Relaxed structures from a DFT study of an adatom of H on free-standing monolayer phosphorene

They can include metastable forms and reference structures, such as a clean host or a free molecule. Learned potentials proposed many of the starting structures, and made any amorphous part.

A slab (HP144, net moment 1 μB), relaxed in HSE06:
145
Lattice="19.7035 0 0 0 27.4992 0 0 0 18" pbc="T T F"
P 0 26.937 6.972
P 1.665 25.562 7.195
P 18.039 25.562 7.195
P 8.208 2.705 7.341
P 11.496 2.705 7.341
P 1.642 11.861 7.341
P 4.926 11.862 7.34
P 8.21 11.862 7.339
P 11.494 11.862 7.339
P 14.778 11.862 7.34
P 18.062 11.861 7.341
P 0 13.33 7.332
P 3.283 13.33 7.331
P 6.568 13.331 7.33
P 9.852 13.331 7.33
P 13.136 13.331 7.33
P 16.42 13.33 7.331
P 1.642 16.447 7.31
P 4.926 16.446 7.311
P 8.21 16.447 7.311
P 11.494 16.447 7.311
P 14.778 16.446 7.311
P 18.061 16.447 7.31
P 0 17.915 7.3
P 3.284 17.916 7.301
P 6.568 17.916 7.302
P 9.852 17.917 7.302
P 13.136 17.916 7.302
P 16.419 17.916 7.301
P 1.645 21.035 7.276
P 4.924 21.033 7.288
P 8.208 21.034 7.284
P 11.496 21.034 7.284
P 14.78 21.033 7.288
P 18.059 21.035 7.276
P 0 22.5 7.278
P 3.285 22.505 7.278
P 6.565 22.504 7.277
P 9.852 22.502 7.277
P 13.139 22.504 7.277
P 16.418 22.505 7.278
P 8.209 25.627 7.278
P 11.495 25.627 7.278
P 4.915 25.651 7.279
P 14.788 25.651 7.278
P 3.251 27.1 7.286
P 6.571 27.104 7.298
P 9.852 27.096 7.295
P 13.132 27.104 7.297
P 16.453 27.101 7.286
P 1.62 2.678 7.433
P 4.922 2.693 7.358
P 14.781 2.693 7.358
P 18.084 2.678 7.433
P 3.269 4.148 7.384
P 16.435 4.148 7.384
P 0 4.167 7.402
P 6.56 4.168 7.358
P 9.852 4.173 7.351
P 13.144 4.168 7.358
P 1.642 7.275 7.373
P 4.925 7.279 7.357
P 8.209 7.279 7.356
P 11.495 7.279 7.356
P 14.778 7.279 7.357
P 18.062 7.275 7.373
P 0 8.744 7.364
P 3.282 8.746 7.359
P 6.568 8.749 7.352
P 9.852 8.747 7.352
P 13.136 8.749 7.352
P 16.422 8.746 7.359
P 6.561 23.336 9.349
P 13.143 23.336 9.349
P 1.625 24.813 9.303
P 4.921 24.808 9.347
P 14.783 24.808 9.347
P 18.079 24.813 9.303
P 3.269 0.382 9.393
P 6.579 0.379 9.389
P 9.852 0.392 9.384
P 13.124 0.379 9.389
P 16.434 0.382 9.393
P 4.929 1.832 9.418
P 14.775 1.832 9.418
P 8.211 1.86 9.408
P 11.493 1.86 9.408
P 6.567 4.988 9.436
P 9.852 4.987 9.431
P 13.136 4.988 9.436
P 4.929 6.461 9.436
P 8.21 6.456 9.433
P 11.493 6.456 9.433
P 14.774 6.461 9.435
P 0 9.582 9.434
P 3.285 9.581 9.431
P 6.568 9.579 9.426
P 9.852 9.578 9.426
P 13.136 9.579 9.426
P 16.419 9.581 9.431
P 4.927 11.05 9.421
P 8.21 11.048 9.419
P 11.493 11.048 9.419
P 14.776 11.05 9.421
P 1.643 11.05 9.423
P 18.061 11.05 9.424
P 0 14.168 9.403
P 3.284 14.168 9.403
P 6.568 14.167 9.402
P 9.852 14.167 9.402
P 13.136 14.167 9.402
P 16.42 14.168 9.403
P 1.642 15.637 9.392
P 4.926 15.636 9.393
P 8.21 15.636 9.393
P 11.494 15.636 9.393
P 14.778 15.636 9.393
P 18.062 15.637 9.392
P 0 18.754 9.371
P 3.283 18.753 9.372
P 6.568 18.75 9.375
P 9.852 18.753 9.373
P 13.135 18.75 9.375
P 16.421 18.753 9.372
P 1.642 20.222 9.358
P 4.926 20.22 9.368
P 8.209 20.221 9.365
P 11.495 20.221 9.365
P 14.777 20.22 9.368
P 18.062 20.222 9.359
P 0 23.335 9.352
P 3.274 23.345 9.351
P 9.852 23.328 9.351
P 16.43 23.345 9.35
P 8.209 24.797 9.351
P 11.494 24.797 9.351
P 1.712 1.949 9.537
P 17.991 1.948 9.537
P 0 5.006 9.469
P 3.289 4.993 9.454
P 16.414 4.993 9.454
P 1.65 6.467 9.456
P 18.053 6.467 9.456
P 0 0.525 9.594
H 0 0.499 11.028

A slab (HP144, net moment 1 μB), relaxed in HSE06:
145
Lattice="19.7035 0 0 0 27.4992 0 0 0 18" pbc="T T F"
P 1.756 25.862 7.511
P 6.535 22.502 7.648
P 4.925 25.759 7.601
P 3.385 27.347 7.619
P 1.624 16.425 7.739
P 4.911 16.429 7.733
P 8.192 16.431 7.732
P 11.47 16.431 7.734
P 14.748 16.413 7.733
P 18.041 16.421 7.74
P 3.265 17.895 7.726
P 6.551 17.9 7.715
P 9.83 17.903 7.716
P 13.114 17.894 7.72
P 16.39 17.882 7.734
P 19.682 17.892 7.736
P 1.602 20.986 7.73
P 4.911 21.004 7.666
P 8.186 21.04 7.684
P 11.47 21.028 7.697
P 14.75 21.011 7.726
P 18.006 20.954 7.715
P 3.249 22.455 7.655
P 9.832 22.505 7.681
P 13.119 22.489 7.71
P 16.4 22.465 7.729
P 11.516 25.638 7.707
P 14.804 25.609 7.735
P 8.227 25.673 7.67
P 9.888 27.123 7.713
P 13.172 27.095 7.733
P 0.003 27.164 7.714
P 6.612 27.17 7.691
P 8.237 2.75 7.775
P 11.521 2.729 7.782
P 14.807 2.716 7.788
P 18.085 2.727 7.791
P 1.666 2.765 7.763
P 4.963 2.766 7.779
P 0.008 4.214 7.795
P 3.315 4.23 7.789
P 6.606 4.232 7.799
P 9.886 4.207 7.803
P 13.168 4.188 7.806
P 16.441 4.19 7.809
P 1.652 7.296 7.816
P 4.94 7.296 7.817
P 8.226 7.297 7.82
P 11.509 7.293 7.818
P 14.79 7.292 7.82
P 18.07 7.294 7.819
P 0.008 8.762 7.814
P 3.295 8.763 7.813
P 6.582 8.763 7.814
P 9.868 8.763 7.815
P 13.149 8.761 7.816
P 16.429 8.761 7.816
P 1.638 11.855 7.789
P 4.923 11.854 7.788
P 8.207 11.852 7.788
P 11.489 11.852 7.788
P 14.773 11.855 7.789
P 18.057 11.856 7.789
P 3.28 13.323 7.772
P 6.564 13.321 7.77
P 9.847 13.321 7.77
P 13.129 13.322 7.771
P 16.414 13.323 7.773
P 19.699 13.324 7.775
P 19.639 22.425 7.812
P 18.14 25.598 7.768
P 16.476 27.049 7.77
P 1.543 24.551 9.359
P 3.319 23.316 9.714
P 6.516 23.387 9.702
P 8.19 24.819 9.731
P 4.883 24.867 9.66
P 0.052 0.429 9.808
P 6.594 0.43 9.795
P 9.877 0.406 9.806
P 13.163 0.391 9.821
P 16.457 0.386 9.844
P 3.322 0.469 9.751
P 1.671 1.924 9.826
P 4.975 1.926 9.847
P 8.245 1.886 9.834
P 11.525 1.866 9.842
P 14.81 1.854 9.85
P 3.276 14.164 9.841
P 6.559 14.165 9.838
P 9.838 14.165 9.838
P 13.118 14.16 9.84
P 16.405 14.162 9.842
P 19.693 14.162 9.845
P 1.632 15.63 9.825
P 4.917 15.633 9.82
P 8.198 15.635 9.819
P 11.478 15.633 9.822
P 14.759 15.628 9.822
P 18.048 15.629 9.827
P 3.279 18.724 9.798
P 13.099 18.73 9.792
P 16.374 18.689 9.812
P 19.673 18.709 9.812
P 6.55 18.751 9.781
P 9.82 18.752 9.783
P 1.622 20.175 9.801
P 4.904 20.213 9.757
P 8.184 20.226 9.766
P 11.467 20.211 9.776
P 14.751 20.184 9.802
P 18.016 20.165 9.797
P 9.822 23.338 9.753
P 13.107 23.313 9.786
P 16.394 23.288 9.81
P 18.058 24.721 9.844
P 11.478 24.793 9.776
P 14.761 24.768 9.799
P 18.087 1.872 9.858
P 0.017 5.005 9.884
P 3.304 5.011 9.88
P 6.595 5.016 9.888
P 9.874 5.005 9.889
P 13.158 4.996 9.889
P 16.437 4.999 9.892
P 1.658 6.477 9.893
P 4.946 6.481 9.895
P 8.239 6.484 9.899
P 11.519 6.47 9.895
P 14.796 6.469 9.897
P 18.076 6.472 9.896
P 0.003 9.59 9.888
P 3.288 9.589 9.887
P 6.573 9.589 9.888
P 9.858 9.589 9.889
P 13.14 9.59 9.889
P 16.423 9.591 9.89
P 1.645 11.058 9.876
P 4.93 11.058 9.875
P 8.215 11.059 9.876
P 11.498 11.06 9.876
P 14.78 11.06 9.877
P 18.064 11.059 9.876
P 19.553 23.096 9.943
H 1.576 25.397 10.489

A slab (HP144, charge -1), relaxed in r2SCAN+rVV10:
145
Lattice="19.7268 0 0 0 27.5215 0 0 0 18" pbc="T T F"
P 0 27.055 6.891
P 0 13.355 7.239
P 3.284 13.354 7.242
P 6.573 13.355 7.245
P 9.864 13.354 7.247
P 13.154 13.355 7.245
P 16.443 13.354 7.242
P 1.64 16.484 7.23
P 4.924 16.484 7.233
P 8.216 16.482 7.232
P 11.511 16.482 7.232
P 14.803 16.484 7.232
P 18.087 16.484 7.23
P 9.864 17.949 7.227
P 0 17.956 7.206
P 3.282 17.955 7.217
P 6.571 17.951 7.225
P 13.156 17.951 7.225
P 16.445 17.955 7.217
P 1.637 21.083 7.208
P 4.912 21.082 7.223
P 8.213 21.07 7.217
P 11.514 21.07 7.217
P 14.815 21.082 7.223
P 18.091 21.083 7.209
P 6.566 22.54 7.216
P 9.864 22.534 7.214
P 13.161 22.54 7.217
P 0 22.552 7.166
P 3.273 22.557 7.197
P 16.454 22.557 7.197
P 1.616 25.63 7.154
P 18.111 25.63 7.155
P 4.91 25.686 7.225
P 8.215 25.657 7.223
P 11.512 25.657 7.223
P 14.817 25.686 7.225
P 3.24 27.132 7.24
P 6.573 27.131 7.247
P 9.864 27.124 7.241
P 13.154 27.131 7.247
P 16.487 27.132 7.24
P 4.928 2.692 7.306
P 8.217 2.717 7.282
P 11.51 2.716 7.282
P 14.799 2.692 7.306
P 0 4.132 7.337
P 3.258 4.127 7.325
P 16.469 4.127 7.325
P 6.561 4.174 7.298
P 9.864 4.184 7.29
P 13.166 4.174 7.298
P 1.641 7.275 7.294
P 4.929 7.287 7.28
P 8.218 7.292 7.281
P 11.51 7.292 7.281
P 14.798 7.287 7.28
P 18.086 7.275 7.294
P 0 8.746 7.28
P 16.447 8.75 7.277
P 3.28 8.75 7.277
P 6.572 8.76 7.273
P 9.864 8.76 7.273
P 13.155 8.76 7.273
P 1.641 11.883 7.254
P 4.928 11.885 7.254
P 8.218 11.886 7.255
P 11.509 11.886 7.255
P 14.799 11.885 7.254
P 18.086 11.883 7.254
P 1.614 2.637 7.38
P 18.113 2.637 7.38
P 6.589 0.39 9.348
P 9.864 0.405 9.339
P 13.138 0.39 9.348
P 4.928 11.069 9.348
P 8.218 11.069 9.347
P 11.509 11.069 9.347
P 14.799 11.069 9.348
P 0 14.195 9.328
P 3.283 14.195 9.328
P 6.571 14.194 9.329
P 9.864 14.194 9.329
P 13.156 14.194 9.329
P 16.444 14.195 9.328
P 1.641 15.666 9.33
P 4.927 15.664 9.325
P 8.217 15.662 9.322
P 11.51 15.662 9.322
P 14.8 15.664 9.325
P 18.086 15.666 9.33
P 0 18.792 9.304
P 3.276 18.79 9.308
P 6.567 18.785 9.31
P 9.864 18.782 9.31
P 13.16 18.785 9.31
P 16.451 18.79 9.308
P 8.216 20.249 9.306
P 11.511 20.249 9.306
P 1.637 20.264 9.319
P 4.923 20.256 9.312
P 14.804 20.256 9.312
P 18.09 20.264 9.319
P 0 23.379 9.292
P 3.254 23.388 9.295
P 6.561 23.365 9.301
P 9.864 23.355 9.302
P 13.166 23.365 9.301
P 16.473 23.388 9.296
P 4.916 24.835 9.3
P 8.216 24.822 9.305
P 11.511 24.822 9.305
P 14.811 24.835 9.3
P 1.613 24.864 9.308
P 18.114 24.864 9.309
P 3.274 0.382 9.357
P 16.453 0.383 9.358
P 4.935 1.836 9.38
P 14.792 1.836 9.38
P 8.22 1.871 9.36
P 11.507 1.87 9.36
P 0 4.998 9.414
P 3.292 4.995 9.4
P 6.574 5.004 9.382
P 9.864 5.008 9.378
P 13.153 5.005 9.382
P 16.436 4.995 9.4
P 1.647 6.465 9.393
P 4.927 6.472 9.372
P 8.218 6.476 9.373
P 11.509 6.476 9.373
P 14.8 6.472 9.372
P 18.08 6.465 9.393
P 0 9.597 9.362
P 3.286 9.598 9.359
P 6.572 9.6 9.356
P 9.864 9.601 9.356
P 13.155 9.6 9.356
P 16.441 9.598 9.359
P 1.642 11.068 9.351
P 18.085 11.068 9.351
P 1.709 1.938 9.503
P 18.019 1.939 9.503
P 0 0.502 9.679
H 0 0.742 11.109

A slab (HP144, charge -1), relaxed in r2SCAN+rVV10:
145
Lattice="19.7268 0 0 0 27.5215 0 0 0 18" pbc="T T F"
P 3.359 4.329 7.499
P 1.662 7.278 7.549
P 4.97 7.319 7.524
P 8.243 7.321 7.525
P 11.531 7.298 7.547
P 0.009 8.741 7.548
P 3.3 8.762 7.526
P 6.607 8.803 7.518
P 9.894 8.779 7.528
P 13.185 8.753 7.541
P 1.648 11.874 7.517
P 4.936 11.879 7.514
P 8.229 11.885 7.517
P 11.517 11.883 7.517
P 14.804 11.878 7.522
P 18.089 11.873 7.523
P 0.004 13.344 7.526
P 3.289 13.347 7.523
P 16.447 13.346 7.526
P 6.579 13.35 7.521
P 9.872 13.354 7.521
P 13.161 13.351 7.522
P 1.637 16.468 7.549
P 4.92 16.466 7.548
P 8.205 16.464 7.545
P 11.491 16.46 7.54
P 14.785 16.463 7.541
P 18.077 16.465 7.543
P 8.241 2.72 7.595
P 11.533 2.698 7.635
P 1.735 2.792 7.599
P 4.939 2.778 7.561
P -0.001 4.154 7.649
P 6.611 4.203 7.563
P 9.899 4.175 7.583
P 13.188 4.157 7.622
P 14.822 7.274 7.563
P 18.098 7.263 7.577
P 16.464 8.743 7.553
P 3.279 17.939 7.571
P 6.563 17.937 7.567
P 9.848 17.933 7.561
P 13.135 17.929 7.557
P 16.429 17.933 7.559
P 19.719 17.937 7.568
P 14.75 21.012 7.598
P 18.067 21.04 7.625
P 1.633 21.055 7.638
P 4.903 21.075 7.643
P 8.183 21.067 7.631
P 11.469 21.051 7.619
P 13.123 22.506 7.642
P 16.395 22.484 7.644
P 14.811 2.661 7.706
P 16.511 4.064 7.716
P 3.259 22.543 7.694
P 6.545 22.542 7.669
P 9.831 22.527 7.653
P 19.708 22.519 7.675
P 8.183 25.629 7.687
P 11.491 25.624 7.703
P 4.866 25.656 7.735
P 6.535 27.099 7.669
P 9.841 27.089 7.676
P 13.141 27.086 7.743
P 18.16 2.596 7.823
P 14.792 25.631 7.777
P 18.052 25.613 7.816
P 3.228 27.136 7.788
P 1.593 25.668 7.853
P 16.428 27.096 7.857
P 19.667 27.101 8.068
P 3.339 5.04 9.616
P 6.602 5.055 9.641
P 4.966 6.53 9.619
P 8.246 6.516 9.621
P 11.528 6.502 9.644
P 0.014 9.586 9.629
P 3.303 9.589 9.615
P 6.598 9.607 9.609
P 9.88 9.605 9.615
P 13.168 9.596 9.622
P 16.452 9.592 9.632
P 1.656 11.056 9.609
P 4.942 11.063 9.605
P 8.239 11.079 9.611
P 11.527 11.067 9.608
P 14.811 11.064 9.614
P 18.098 11.057 9.616
P -0.002 14.157 9.621
P 3.285 14.154 9.619
P 6.573 14.155 9.617
P 9.862 14.157 9.615
P 13.15 14.16 9.616
P 16.438 14.159 9.619
P 1.642 15.624 9.63
P 4.928 15.623 9.629
P 8.215 15.624 9.627
P 11.504 15.627 9.624
P 14.793 15.628 9.625
P 18.081 15.626 9.627
P 9.833 0.443 9.742
P 6.543 0.495 9.712
P 8.211 1.924 9.691
P 11.478 1.903 9.738
P 4.923 1.979 9.675
P 1.667 2.102 9.659
P 0.04 5.017 9.718
P 9.88 5.041 9.654
P 13.167 5.029 9.687
P 16.465 5.017 9.75
P 1.679 6.494 9.65
P 14.822 6.484 9.666
P 18.114 6.483 9.685
P 3.275 18.721 9.676
P 6.558 18.724 9.67
P 9.84 18.721 9.663
P 13.123 18.709 9.66
P 16.418 18.715 9.662
P 19.71 18.717 9.673
P 1.627 20.186 9.707
P 4.915 20.193 9.709
P 8.199 20.193 9.699
P 11.484 20.185 9.69
P 14.766 20.175 9.679
P 18.062 20.183 9.698
P 13.105 0.428 9.812
P 3.235 0.601 9.801
P 14.734 1.905 9.807
P 16.367 23.193 9.763
P 19.699 23.245 9.793
P 3.279 23.299 9.812
P 6.549 23.334 9.772
P 9.825 23.319 9.754
P 13.104 23.279 9.753
P 14.767 24.719 9.828
P 18.006 24.653 9.834
P 4.901 24.803 9.813
P 8.192 24.804 9.774
P 11.481 24.771 9.778
P 16.377 0.453 9.932
P 1.609 24.746 9.885
P 18.073 1.882 9.973
P 19.554 0.233 10.193
H 18.475 26.808 10.501

A slab (HP144, charge -1), relaxed in r2SCAN+rVV10:
145
Lattice="19.7268 0 0 0 27.5215 0 0 0 18" pbc="T T F"
P 1.638 7.283 7.529
P 4.925 7.281 7.534
P 8.208 7.283 7.529
P 11.494 7.287 7.52
P 14.781 7.292 7.515
P 18.076 7.288 7.518
P 3.283 8.753 7.504
P 6.566 8.754 7.505
P 9.85 8.756 7.499
P 13.137 8.761 7.492
P 16.431 8.758 7.492
P 19.724 8.756 7.497
P 1.651 11.885 7.48
P 4.936 11.883 7.478
P 8.225 11.879 7.474
P 11.519 11.876 7.471
P 14.808 11.879 7.472
P 18.095 11.884 7.477
P 9.875 13.346 7.474
P 13.164 13.348 7.471
P 0.01 13.357 7.481
P 3.295 13.357 7.478
P 6.582 13.352 7.474
P 16.451 13.353 7.477
P 8.255 16.431 7.498
P 1.657 16.494 7.529
P 4.947 16.473 7.508
P 11.542 16.457 7.505
P 14.833 16.484 7.518
P 18.111 16.493 7.533
P 6.617 17.916 7.516
P 9.89 17.915 7.514
P 13.178 17.938 7.536
P 3.309 17.957 7.544
P 5.008 20.899 7.512
P 11.476 2.69 7.648
P 14.768 2.711 7.636
P 18.042 2.732 7.641
P 6.548 4.142 7.629
P 3.278 4.161 7.624
P 9.828 4.151 7.615
P 13.114 4.166 7.601
P 16.396 4.203 7.58
P 19.713 4.175 7.61
P 0.02 17.972 7.57
P 16.47 17.962 7.554
P 8.258 21.028 7.579
P 11.546 21.058 7.597
P 14.835 21.077 7.635
P 3.383 22.435 7.618
P 6.584 22.452 7.584
P 9.887 22.511 7.616
P 1.627 2.697 7.674
P 4.905 2.674 7.693
P 8.19 2.675 7.667
P 1.646 21.075 7.667
P 18.16 21.169 7.732
P 13.179 22.535 7.655
P 16.459 22.57 7.728
P 8.179 25.645 7.693
P 11.486 25.656 7.699
P 9.827 27.114 7.706
P 13.136 27.119 7.721
P 4.872 25.607 7.815
P 14.787 25.66 7.766
P 6.51 27.087 7.755
P 16.437 27.114 7.795
P 19.697 27.134 7.838
P 0.084 22.634 7.851
P 18.073 25.651 7.88
P 3.238 27.076 7.873
P 1.584 25.646 8.095
P 1.629 6.516 9.64
P 4.92 6.511 9.644
P 8.204 6.509 9.637
P 11.486 6.513 9.628
P 14.77 6.524 9.623
P 18.064 6.519 9.626
P 0 9.6 9.578
P 3.288 9.602 9.583
P 6.575 9.604 9.583
P 9.862 9.603 9.578
P 13.15 9.599 9.573
P 16.439 9.598 9.574
P 1.644 11.069 9.573
P 4.932 11.071 9.572
P 8.22 11.071 9.569
P 11.509 11.069 9.565
P 14.796 11.066 9.564
P 18.084 11.067 9.568
P 9.887 14.14 9.572
P 0.017 14.162 9.579
P 3.304 14.163 9.574
P 6.59 14.156 9.569
P 13.174 14.152 9.567
P 16.458 14.155 9.575
P 1.661 15.632 9.603
P 4.95 15.63 9.589
P 8.245 15.612 9.583
P 11.527 15.614 9.585
P 14.815 15.622 9.592
P 18.099 15.626 9.604
P 6.614 18.688 9.618
P 9.893 18.703 9.617
P 13.175 18.717 9.64
P 4.986 20.179 9.627
P 3.273 5.048 9.686
P 6.561 5.041 9.688
P 9.846 5.041 9.676
P 13.131 5.049 9.665
P 16.412 5.058 9.653
P 19.707 5.051 9.675
P 0.034 18.735 9.685
P 3.327 18.724 9.652
P 16.469 18.735 9.663
P 1.688 20.2 9.731
P 8.249 20.163 9.651
P 11.528 20.178 9.662
P 14.814 20.19 9.694
P 3.31 23.121 9.677
P 6.567 23.246 9.699
P 9.856 23.301 9.715
P 8.187 24.729 9.737
P 6.546 0.431 9.828
P 9.838 0.43 9.787
P 13.126 0.464 9.79
P 16.411 0.517 9.841
P 4.925 1.935 9.817
P 8.194 1.899 9.776
P 11.469 1.915 9.756
P 1.619 1.989 9.798
P 14.749 1.957 9.754
P 18.011 2.043 9.766
P 18.112 20.202 9.759
P 13.123 23.322 9.761
P 16.378 23.32 9.832
P 4.877 24.624 9.829
P 11.478 24.783 9.766
P 14.75 24.798 9.837
P 3.255 0.488 9.899
P 19.65 0.583 9.852
P 19.718 23.348 10.001
P 18.02 24.775 9.957
P 1.469 25.001 10.223
H 0.386 25.943 10.529

A slab (HP144, charge -1, net moment 2 μB), relaxed in r2SCAN+rVV10:
145
Lattice="19.7268 0 0 0 27.5215 0 0 0 18" pbc="T T F"
P 0 26.977 6.958
P 1.648 21.056 7.243
P 18.078 21.056 7.243
P 0 22.521 7.247
P 1.667 25.601 7.175
P 18.06 25.601 7.176
P 1.646 16.451 7.306
P 4.935 16.451 7.308
P 8.221 16.452 7.308
P 11.506 16.452 7.308
P 14.792 16.451 7.308
P 18.081 16.451 7.306
P 0 17.919 7.286
P 3.291 17.92 7.286
P 6.578 17.922 7.288
P 9.864 17.921 7.285
P 13.149 17.922 7.288
P 16.436 17.92 7.286
P 4.934 21.053 7.26
P 8.219 21.053 7.257
P 11.508 21.053 7.257
P 14.793 21.053 7.26
P 3.293 22.525 7.252
P 6.576 22.525 7.251
P 9.864 22.521 7.253
P 13.151 22.525 7.251
P 16.434 22.525 7.252
P 4.929 25.683 7.273
P 8.22 25.658 7.274
P 11.507 25.658 7.274
P 14.798 25.683 7.273
P 3.263 27.131 7.29
P 6.584 27.138 7.31
P 9.864 27.126 7.307
P 13.143 27.138 7.31
P 16.464 27.131 7.29
P 4.933 2.705 7.405
P 8.219 2.718 7.39
P 11.509 2.718 7.39
P 14.793 2.705 7.405
P 3.275 4.154 7.445
P 6.571 4.181 7.417
P 9.864 4.184 7.411
P 13.156 4.182 7.418
P 16.452 4.155 7.445
P 1.645 7.281 7.446
P 4.933 7.284 7.431
P 8.22 7.284 7.427
P 11.507 7.284 7.427
P 14.794 7.284 7.431
P 18.082 7.281 7.447
P 0 8.748 7.434
P 3.288 8.75 7.43
P 16.439 8.75 7.43
P 6.577 8.752 7.42
P 9.864 8.751 7.421
P 13.15 8.752 7.42
P 1.645 11.861 7.39
P 4.934 11.861 7.387
P 8.221 11.861 7.385
P 11.506 11.861 7.385
P 14.793 11.861 7.387
P 18.082 11.861 7.39
P 0 13.328 7.365
P 3.29 13.329 7.365
P 6.578 13.329 7.362
P 9.864 13.33 7.361
P 13.149 13.329 7.362
P 16.437 13.329 7.365
P 1.622 2.685 7.482
P 18.104 2.685 7.482
P 0 4.174 7.461
P 1.644 20.243 9.343
P 18.083 20.243 9.343
P 6.57 23.346 9.349
P 13.157 23.347 9.349
P 0 23.356 9.338
P 3.277 23.365 9.343
P 16.45 23.366 9.343
P 1.626 24.834 9.292
P 18.101 24.834 9.292
P 3.28 0.37 9.427
P 6.591 0.367 9.43
P 9.864 0.384 9.428
P 13.136 0.367 9.43
P 16.447 0.37 9.427
P 0 14.193 9.443
P 3.29 14.192 9.443
P 6.578 14.191 9.445
P 9.863 14.19 9.446
P 13.149 14.191 9.445
P 16.437 14.192 9.443
P 1.645 15.66 9.414
P 4.934 15.66 9.417
P 8.221 15.66 9.42
P 11.506 15.66 9.42
P 14.793 15.66 9.417
P 18.082 15.66 9.414
P 0 18.777 9.365
P 3.288 18.775 9.368
P 6.578 18.771 9.375
P 9.863 18.773 9.374
P 13.149 18.771 9.376
P 16.439 18.775 9.368
P 4.934 20.24 9.359
P 8.22 20.241 9.361
P 11.507 20.241 9.361
P 14.793 20.24 9.359
P 9.863 23.34 9.353
P 4.931 24.82 9.354
P 8.22 24.808 9.362
P 11.507 24.808 9.362
P 14.796 24.82 9.353
P 4.939 1.821 9.474
P 8.222 1.85 9.47
P 11.505 1.85 9.47
P 14.788 1.821 9.474
P 0 5.002 9.549
P 3.296 4.993 9.537
P 6.577 4.987 9.522
P 9.863 4.989 9.518
P 13.15 4.987 9.522
P 16.431 4.993 9.537
P 1.652 6.465 9.544
P 4.938 6.462 9.527
P 8.22 6.458 9.526
P 11.507 6.458 9.526
P 14.789 6.462 9.527
P 18.075 6.465 9.544
P 0 9.598 9.517
P 3.291 9.598 9.515
P 6.578 9.594 9.511
P 9.863 9.594 9.513
P 13.149 9.595 9.511
P 16.436 9.598 9.515
P 1.646 11.067 9.496
P 4.936 11.066 9.495
P 8.221 11.064 9.495
P 11.506 11.064 9.495
P 14.791 11.066 9.495
P 18.081 11.067 9.496
P 0.001 0.492 9.606
P 1.713 1.924 9.59
P 18.015 1.924 9.589
H 0 0.422 11.042

A slab (HP144, charge -1), relaxed in HSE06:
145
Lattice="19.7035 0 0 0 27.4992 0 0 0 18" pbc="T T F"
P 4.929 11.87 7.449
P 1.739 2.802 7.549
P 4.93 2.779 7.528
P 6.606 4.199 7.526
P 9.889 4.165 7.549
P 3.359 4.336 7.453
P 1.66 7.267 7.497
P 4.966 7.31 7.467
P 8.235 7.311 7.469
P 11.518 7.287 7.492
P 14.805 7.262 7.509
P 18.077 7.25 7.523
P 0.009 8.728 7.484
P 13.171 8.741 7.481
P 16.445 8.73 7.492
P 3.296 8.75 7.464
P 6.601 8.793 7.457
P 9.885 8.768 7.468
P 1.644 11.865 7.452
P 8.218 11.876 7.452
P 11.502 11.875 7.452
P 14.785 11.869 7.457
P 18.066 11.865 7.457
P 0.003 13.335 7.463
P 3.284 13.338 7.46
P 6.57 13.342 7.459
P 9.859 13.345 7.459
P 13.144 13.342 7.46
P 16.426 13.337 7.463
P 1.631 16.461 7.501
P 4.911 16.459 7.502
P 8.192 16.457 7.499
P 11.474 16.452 7.495
P 14.763 16.455 7.494
P 18.052 16.457 7.496
P 3.271 17.931 7.533
P 6.551 17.929 7.53
P 9.833 17.925 7.525
P 13.115 17.921 7.521
P 16.406 17.924 7.523
P 19.691 17.929 7.53
P 8.231 2.714 7.569
P 11.518 2.686 7.614
P 13.175 4.142 7.59
P 19.697 4.147 7.614
P 1.625 21.043 7.623
P 11.449 21.037 7.606
P 14.727 21.001 7.586
P 18.04 21.027 7.611
P 4.892 21.062 7.628
P 8.168 21.053 7.617
P 9.814 22.513 7.648
P 13.101 22.492 7.638
P 16.37 22.47 7.639
P 14.793 2.646 7.691
P 16.498 4.04 7.689
P 3.25 22.529 7.688
P 6.532 22.528 7.664
P 19.679 22.505 7.669
P 4.849 25.634 7.74
P 8.165 25.607 7.691
P 11.471 25.599 7.709
P 6.518 27.074 7.666
P 9.823 27.062 7.675
P 13.121 27.058 7.748
P 18.149 2.577 7.821
P 14.77 25.606 7.788
P 18.025 25.588 7.836
P 3.214 27.116 7.792
P 1.578 25.65 7.867
P 16.403 27.07 7.865
P 19.631 27.077 8.1
P 0.013 9.579 9.55
P 3.299 9.581 9.537
P 6.589 9.601 9.535
P 9.868 9.599 9.54
P 13.153 9.59 9.547
P 1.654 11.047 9.531
P 18.076 11.049 9.537
P 4.935 11.055 9.527
P 8.229 11.071 9.533
P 11.513 11.06 9.531
P 14.794 11.056 9.536
P 3.279 14.137 9.546
P 6.562 14.137 9.545
P 9.848 14.14 9.545
P 13.132 14.143 9.545
P 16.416 14.142 9.546
P 19.699 14.139 9.547
P 4.91 1.998 9.634
P 1.653 2.126 9.602
P 3.337 5.042 9.559
P 9.869 5.045 9.601
P 13.153 5.031 9.636
P 6.595 5.06 9.587
P 1.68 6.496 9.591
P 4.961 6.534 9.555
P 8.237 6.52 9.557
P 11.516 6.503 9.582
P 14.807 6.484 9.604
P 18.095 6.483 9.623
P 16.432 9.585 9.555
P 1.637 15.605 9.565
P 4.919 15.604 9.565
P 8.203 15.605 9.563
P 11.488 15.608 9.561
P 14.773 15.609 9.56
P 18.058 15.608 9.562
P 3.266 18.697 9.632
P 6.545 18.699 9.627
P 9.824 18.696 9.621
P 13.104 18.684 9.618
P 16.394 18.69 9.619
P 19.682 18.693 9.629
P 14.744 20.15 9.648
P 6.525 0.511 9.689
P 9.813 0.451 9.723
P 8.195 1.934 9.659
P 11.457 1.91 9.711
P 0.044 5.019 9.666
P 16.449 5.018 9.699
P 1.621 20.161 9.673
P 4.905 20.168 9.676
P 8.185 20.167 9.667
P 11.466 20.159 9.66
P 18.036 20.158 9.666
P 9.805 23.295 9.741
P 13.08 23.252 9.741
P 13.081 0.435 9.8
P 3.219 0.627 9.779
P 14.708 1.912 9.787
P 16.338 23.16 9.752
P 19.674 23.214 9.781
P 3.272 23.272 9.798
P 6.535 23.311 9.758
P 17.977 24.615 9.836
P 11.46 24.745 9.77
P 14.743 24.689 9.825
P 4.889 24.778 9.804
P 8.176 24.779 9.764
P 16.349 0.463 9.922
P 1.602 24.714 9.881
P 18.05 1.881 9.965
P 19.517 0.227 10.215
H 18.442 26.801 10.551
